Relaxed structures: Fm-3m PbTe(100) on Fm-3m ScN(100)

1 cell of PbTe(100) on 2 of ScN(100), with [01-1] along [001]; the film is strained by −2.1% and −2.1% in the plane and +0.3% along its normal. The learned potential PET-MAD placed the film on the substrate, for up to three pairs of terminations. DFT then relaxed up to 6 Å on each side of the interface, with the rest of the substrate held and the rest of the film rigid, and the same atoms of each slab alone.

The strained slab of Fm-3m PbTe(100) alone (7 Pb and 7 Te atoms), relaxed in r2SCAN+rVV10:
14
Lattice="3.1844 3.1844 0 -3.1844 3.1844 0 0 0 33.6" pbc="T T F"
Te -0.424 3.633 6.994
Pb -0.423 0.45 7.212
Pb -0.422 3.633 10.143
Te -0.423 0.449 10.275
Pb -0.416 0.443 13.53
Te -0.416 3.628 13.53
Te -0.416 0.443 16.793
Pb -0.416 3.628 16.793
Pb -0.416 0.443 20.057
Te -0.416 3.628 20.057
Te -0.415 0.439 23.327
Pb -0.415 3.628 23.455
Pb -0.41 0.443 26.416
Te -0.409 3.62 26.608
